Relaxed structures from a DFT study of cyclo[C(CH3)CH2CH2CH2CH2] adsorbed on Rh(111)

They can include metastable forms and reference structures, such as a clean host or a free molecule. Learned potentials proposed many of the starting structures, and made any amorphous part.

A slab (C6H11Rh64), relaxed in rev-vdW-DF2 with the first 32 atoms held:
81
Lattice="10.7803 0 0 -5.3901 9.336 0 0 0 25" pbc="T T F"
Rh 0 1.556 6
Rh 2.695 1.556 6
Rh 5.39 1.556 6
Rh 8.085 1.556 6
Rh -1.347 3.89 6
Rh 1.347 3.89 6
Rh 4.043 3.89 6
Rh 6.738 3.89 6
Rh -2.695 6.224 6
Rh 0 6.224 6
Rh 2.695 6.224 6
Rh 5.39 6.224 6
Rh -4.043 8.558 6
Rh -1.348 8.558 6
Rh 1.348 8.558 6
Rh 4.043 8.558 6
Rh 1.347 0.778 8.2
Rh 4.043 0.778 8.2
Rh 6.738 0.778 8.2
Rh 9.433 0.778 8.2
Rh 0 3.112 8.2
Rh 2.695 3.112 8.2
Rh 5.39 3.112 8.2
Rh 8.085 3.112 8.2
Rh -1.347 5.446 8.2
Rh 1.347 5.446 8.2
Rh 4.043 5.446 8.2
Rh 6.738 5.446 8.2
Rh -2.695 7.78 8.2
Rh 0 7.78 8.2
Rh 2.695 7.78 8.2
Rh 5.39 7.78 8.2
Rh 5.386 0 10.359
Rh 10.775 0.003 10.36
Rh -1.35 2.343 10.363
Rh 1.338 2.343 10.364
Rh 4.035 2.339 10.361
Rh 6.733 2.339 10.361
Rh -2.695 4.674 10.364
Rh -0.005 4.685 10.383
Rh 2.684 4.674 10.365
Rh 5.384 4.674 10.363
Rh -4.041 7.004 10.369
Rh -1.34 6.998 10.38
Rh 1.328 6.997 10.38
Rh 4.03 7.005 10.369
Rh -2.695 9.332 10.369
Rh 2.683 9.332 10.37
Rh -0.007 1.551 12.522
Rh 2.685 1.565 12.527
Rh 5.383 1.578 12.519
Rh 8.081 1.564 12.53
Rh -1.361 3.895 12.529
Rh 1.346 3.892 12.533
Rh 4.041 3.894 12.528
Rh 6.724 3.894 12.527
Rh -2.711 6.23 12.535
Rh 2.695 6.227 12.535
Rh 5.381 6.23 12.534
Rh -4.061 8.567 12.533
Rh -1.371 8.578 12.526
Rh 1.35 8.576 12.525
Rh 4.042 8.567 12.531
Rh -0.008 6.254 12.72
H -1.188 3.714 14.685
H 1.127 3.697 14.686
H -0.9 8.512 14.817
H 0.902 8.502 14.809
H -2.164 5.923 14.932
H 2.134 5.894 14.935
C -0.011 6.498 14.854
C -0.001 7.975 15.191
C 1.175 5.748 15.474
C -1.208 5.765 15.473
C -0.799 4.29 15.566
C 0.746 4.279 15.567
H 0.007 8.116 16.293
H -1.236 3.785 16.44
H 1.176 3.768 16.441
H -1.365 6.177 16.492
H 1.336 6.158 16.494

A slab (C6H11Rh64), relaxed in rev-vdW-DF2 with the first 32 atoms held:
81
Lattice="10.7803 0 0 -5.3901 9.336 0 0 0 25" pbc="T T F"
Rh 0 1.556 6
Rh 2.695 1.556 6
Rh 5.39 1.556 6
Rh 8.085 1.556 6
Rh -1.347 3.89 6
Rh 1.347 3.89 6
Rh 4.043 3.89 6
Rh 6.738 3.89 6
Rh -2.695 6.224 6
Rh 0 6.224 6
Rh 2.695 6.224 6
Rh 5.39 6.224 6
Rh -4.043 8.558 6
Rh -1.348 8.558 6
Rh 1.348 8.558 6
Rh 4.043 8.558 6
Rh 1.347 0.778 8.2
Rh 4.043 0.778 8.2
Rh 6.738 0.778 8.2
Rh 9.433 0.778 8.2
Rh 0 3.112 8.2
Rh 2.695 3.112 8.2
Rh 5.39 3.112 8.2
Rh 8.085 3.112 8.2
Rh -1.347 5.446 8.2
Rh 1.347 5.446 8.2
Rh 4.043 5.446 8.2
Rh 6.738 5.446 8.2
Rh -2.695 7.78 8.2
Rh 0 7.78 8.2
Rh 2.695 7.78 8.2
Rh 5.39 7.78 8.2
Rh 2.694 0.003 10.363
Rh 10.765 0.001 10.373
Rh 1.34 2.337 10.361
Rh 4.042 2.331 10.367
Rh 6.732 2.332 10.362
Rh 9.425 2.333 10.365
Rh -0.004 4.684 10.378
Rh 2.684 4.675 10.364
Rh 5.383 4.671 10.362
Rh 8.082 4.671 10.364
Rh -1.348 7.007 10.364
Rh 1.345 7.021 10.38
Rh 4.032 7.007 10.364
Rh 6.732 7.006 10.362
Rh 0.005 9.332 10.377
Rh 2.676 9.331 10.379
Rh -0.004 1.564 12.531
Rh 2.68 1.56 12.531
Rh 5.376 1.565 12.529
Rh 8.078 1.573 12.521
Rh -1.356 3.89 12.535
Rh 1.342 3.882 12.529
Rh 4.037 3.889 12.528
Rh 6.731 3.899 12.526
Rh -2.709 6.225 12.526
Rh -0.007 6.232 12.546
Rh 2.706 6.206 12.529
Rh 5.396 6.224 12.523
Rh -4.047 8.564 12.531
Rh -1.373 8.568 12.519
Rh 4.039 8.566 12.542
Rh 1.345 8.562 12.7
H 0.168 6.634 14.488
H 3.617 8.477 14.66
H 2.907 6.091 14.759
C 1.368 8.506 14.841
H 5.271 0.789 14.963
H 6.972 1.328 15.129
C 0.498 7.329 15.326
C 6.266 0.514 15.364
C 2.789 8.186 15.357
C 2.786 6.699 15.693
H -0.452 7.666 15.769
H 1.076 5.426 16.291
C 1.382 6.482 16.256
H 2.986 8.784 16.27
H 3.603 6.391 16.362
H 6.166 0.472 16.469
H 1.329 6.884 17.284

A slab (C6H11Rh64), relaxed in rev-vdW-DF2 with the first 32 atoms held:
81
Lattice="10.7803 0 0 -5.3901 9.336 0 0 0 25" pbc="T T F"
Rh 0 1.556 6
Rh 2.695 1.556 6
Rh 5.39 1.556 6
Rh 8.085 1.556 6
Rh -1.347 3.89 6
Rh 1.347 3.89 6
Rh 4.043 3.89 6
Rh 6.738 3.89 6
Rh -2.695 6.224 6
Rh 0 6.224 6
Rh 2.695 6.224 6
Rh 5.39 6.224 6
Rh -4.043 8.558 6
Rh -1.348 8.558 6
Rh 1.348 8.558 6
Rh 4.043 8.558 6
Rh 1.347 0.778 8.2
Rh 4.043 0.778 8.2
Rh 6.738 0.778 8.2
Rh 9.433 0.778 8.2
Rh 0 3.112 8.2
Rh 2.695 3.112 8.2
Rh 5.39 3.112 8.2
Rh 8.085 3.112 8.2
Rh -1.347 5.446 8.2
Rh 1.347 5.446 8.2
Rh 4.043 5.446 8.2
Rh 6.738 5.446 8.2
Rh -2.695 7.78 8.2
Rh 0 7.78 8.2
Rh 2.695 7.78 8.2
Rh 5.39 7.78 8.2
Rh 2.687 0.002 10.363
Rh 5.384 0.001 10.361
Rh 8.083 0.012 10.37
Rh 10.772 0.01 10.369
Rh 1.337 2.341 10.365
Rh 4.035 2.338 10.361
Rh 6.736 2.338 10.359
Rh -1.352 2.353 10.38
Rh -2.688 4.664 10.38
Rh -0.017 4.664 10.383
Rh 2.683 4.672 10.363
Rh 5.394 4.67 10.369
Rh -1.352 6.999 10.365
Rh 1.339 7 10.363
Rh 4.037 7.005 10.36
Rh 6.736 7 10.369
Rh 8.071 1.544 12.526
Rh -0.002 1.555 12.535
Rh 2.691 1.555 12.528
Rh 5.368 1.551 12.519
Rh 1.345 3.89 12.533
Rh 4.03 3.895 12.527
Rh 6.708 3.9 12.526
Rh -2.708 6.234 12.535
Rh -0.011 6.233 12.529
Rh 2.696 6.233 12.522
Rh 5.373 6.235 12.533
Rh -4.053 8.563 12.534
Rh -1.357 8.568 12.526
Rh 1.338 8.558 12.53
Rh 4.035 8.554 12.531
Rh -1.377 3.882 12.72
H 1.405 4.182 14.687
H 0.23 6.178 14.69
H 7.913 1.967 14.806
H 7.004 3.523 14.819
H 0.01 2.208 14.937
C -1.588 3.761 14.855
H -2.169 5.912 14.929
C 7.919 3.012 15.191
C -0.345 3.111 15.475
C -1.555 5.164 15.473
C 0.711 4.219 15.568
C -0.073 5.55 15.569
H 7.801 2.932 16.293
H 1.368 4.102 16.443
H 0.143 6.179 16.445
H -0.619 2.767 16.495
H -1.994 5.096 16.491

A slab (C6H11Rh64), relaxed in rev-vdW-DF2 with the first 32 atoms held:
81
Lattice="10.7803 0 0 -5.3901 9.336 0 0 0 25" pbc="T T F"
Rh 0 1.556 6
Rh 2.695 1.556 6
Rh 5.39 1.556 6
Rh 8.085 1.556 6
Rh -1.347 3.89 6
Rh 1.347 3.89 6
Rh 4.043 3.89 6
Rh 6.738 3.89 6
Rh -2.695 6.224 6
Rh 0 6.224 6
Rh 2.695 6.224 6
Rh 5.39 6.224 6
Rh -4.043 8.558 6
Rh -1.348 8.558 6
Rh 1.348 8.558 6
Rh 4.043 8.558 6
Rh 1.347 0.778 8.2
Rh 4.043 0.778 8.2
Rh 6.738 0.778 8.2
Rh 9.433 0.778 8.2
Rh 0 3.112 8.2
Rh 2.695 3.112 8.2
Rh 5.39 3.112 8.2
Rh 8.085 3.112 8.2
Rh -1.347 5.446 8.2
Rh 1.347 5.446 8.2
Rh 4.043 5.446 8.2
Rh 6.738 5.446 8.2
Rh -2.695 7.78 8.2
Rh 0 7.78 8.2
Rh 2.695 7.78 8.2
Rh 5.39 7.78 8.2
Rh -1.352 7.001 10.35
Rh 2.689 0.002 10.36
Rh 5.389 0.011 10.365
Rh 8.075 0.012 10.365
Rh 10.775 0.001 10.358
Rh 1.341 2.339 10.354
Rh 4.043 2.34 10.364
Rh 9.422 2.341 10.358
Rh 6.731 2.361 10.404
Rh -0.014 4.671 10.364
Rh 2.7 4.67 10.36
Rh 5.4 4.663 10.397
Rh 8.062 4.66 10.401
Rh 1.342 7.003 10.357
Rh 4.038 7.002 10.352
Rh 6.732 6.997 10.365
Rh 5.371 1.544 12.53
Rh 8.098 1.542 12.531
Rh 0.005 1.551 12.521
Rh 2.671 1.556 12.518
Rh -1.33 3.879 12.537
Rh 1.344 3.894 12.523
Rh 4.006 3.892 12.53
Rh -0.007 6.23 12.523
Rh 2.682 6.227 12.526
Rh -2.667 6.252 12.53
Rh 5.337 6.26 12.541
Rh 1.344 8.544 12.521
Rh -4.051 8.577 12.532
Rh -1.357 8.555 12.522
Rh 4.035 8.565 12.524
Rh 6.728 3.822 13
H 6.727 5.618 13.465
H 5.402 1.074 14.689
H -1.3 3.717 14.688
H 8.441 1.532 14.915
C 6.651 2.859 15.024
H 4.496 2.571 15.127
C 6.634 4.269 15.153
C 5.432 2.018 15.287
H 5.699 4.813 15.321
H -2.485 5.711 15.384
C 7.996 2.345 15.527
C -1.89 3.588 15.63
C 7.913 4.762 15.793
H 5.454 1.668 16.338
H -1.143 3.522 16.433
H 7.823 1.903 16.529
H 7.694 4.936 16.865
